Relaxed crystal structures

Li5Ga2SbSe8 (P-42m), relaxed in r2SCAN+rVV10:
{"group": "P-42m", "cell": {"a": 5.621, "c": 11.895}, "sites": [["Sb", "1a", 0, 0, 0], ["Li", "1d", 0.5, 0.5, 0], ["Li", "4m", 0, 0.5, 0.2537], ["Ga", "1c", 0, 0, 0.5], ["Ga", "1b", 0.5, 0.5, 0.5], ["Se", "4n", 0.2502, 0.2502, 0.126], ["Se", "4n", 0.2513, 0.2513, 0.6188]]}

Li4CuGa2SbS8 (P-42m), relaxed in r2SCAN+rVV10:
{"group": "P-42m", "cell": {"a": 5.292, "c": 11.353}, "sites": [["Sb", "1a", 0, 0, 0], ["Cu", "1d", 0.5, 0.5, 0], ["Li", "4m", 0, 0.5, 0.2519], ["Ga", "1c", 0, 0, 0.5], ["Ga", "1b", 0.5, 0.5, 0.5], ["S", "4n", 0.2571, 0.2571, 0.1217], ["S", "4n", 0.2506, 0.2506, 0.6177]]}

Li4CuGa2SbS8 (P-42m), relaxed in PBE0:
{"group": "P-42m", "cell": {"a": 5.32, "c": 11.413}, "sites": [["Sb", "1a", 0, 0, 0], ["Cu", "1d", 0.5, 0.5, 0], ["Li", "4m", 0, 0.5, 0.252], ["Ga", "1c", 0, 0, 0.5], ["Ga", "1b", 0.5, 0.5, 0.5], ["S", "4n", 0.2523, 0.2523, 0.1213], ["S", "4n", 0.2507, 0.2507, 0.6169]]}

Li4CuGa2AsS8 (P-42m), relaxed in r2SCAN+rVV10:
{"group": "P-42m", "cell": {"a": 5.224, "c": 11.273}, "sites": [["As", "1a", 0, 0, 0], ["Cu", "1d", 0.5, 0.5, 0], ["Li", "4m", 0, 0.5, 0.2465], ["Ga", "1c", 0, 0, 0.5], ["Ga", "1b", 0.5, 0.5, 0.5], ["S", "4n", 0.2425, 0.2425, 0.1136], ["S", "4n", 0.251, 0.251, 0.6201]]}

Cu4ZnGa2GeS8 (P-42m), relaxed in r2SCAN+rVV10:
{"group": "P-42m", "cell": {"a": 5.246, "c": 10.65}, "sites": [["Ge", "1a", 0, 0, 0], ["Zn", "1d", 0.5, 0.5, 0], ["Cu", "4m", 0, 0.5, 0.2489], ["Ga", "1c", 0, 0, 0.5], ["Ga", "1b", 0.5, 0.5, 0.5], ["S", "4n", 0.2436, 0.2436, 0.1266], ["S", "4n", 0.2511, 0.2511, 0.6273]]}

Li4CuGa2SbS8 (Pmn21), relaxed in r2SCAN+rVV10:
{"group": "Pmn2_1", "cell": {"a": 7.483, "b": 13.66, "c": 6.286}, "sites": [["Sb", "2a", 0, 0.0823, 0.5], ["Cu", "2a", 0, 0.9206, -0.0018], ["Li", "4b", 0.2504, 0.1682, -0.0046], ["Li", "4b", 0.2515, 0.6647, -0.0034], ["Ga", "2a", 0, 0.5769, 0.494], ["Ga", "2a", 0, 0.423, -0.0055], ["S", "2a", 0, 0.0776, 0.8749], ["S", "2a", 0, 0.9222, 0.3585], ["S", "4b", 0.258, 0.1662, 0.3791], ["S", "4b", 0.2497, 0.6612, 0.3819], ["S", "2a", 0, 0.5771, 0.8586], ["S", "2a", 0, 0.4235, 0.3586]]}

Li4CuGa2SbS8 (Pc), relaxed in r2SCAN+rVV10:
{"group": "Pn", "cell": {"a": 7.534, "b": 13.485, "c": 6.301, "beta": 89.88}, "sites": [["Sb", "2a", 0, 0.0839, 0.5], ["Li", "2a", -0.0006, 0.9261, 0.9947], ["Cu", "2a", 0.2539, 0.1699, 1.0032], ["Li", "2a", 0.748, 0.1696, 0.9984], ["Li", "2a", 0.2585, 0.6636, 0.9987], ["Li", "2a", 0.7559, 0.6651, 0.9984], ["Ga", "2a", 0.0079, 0.578, 0.4964], ["Ga", "2a", 0.0082, 0.4202, 0.997], ["S", "2a", 0.0086, 0.0924, 0.8739], ["S", "2a", 0.9925, 0.9183, 0.3752], ["S", "2a", 0.2522, 0.167, 0.3622], ["S", "2a", 0.748, 0.1681, 0.3776], ["S", "2a", 0.2567, 0.6612, 0.3819], ["S", "2a", 0.7599, 0.6665, 0.3864], ["S", "2a", 0.0083, 0.5765, 0.8604], ["S", "2a", 0.0069, 0.4227, 0.3603]]}
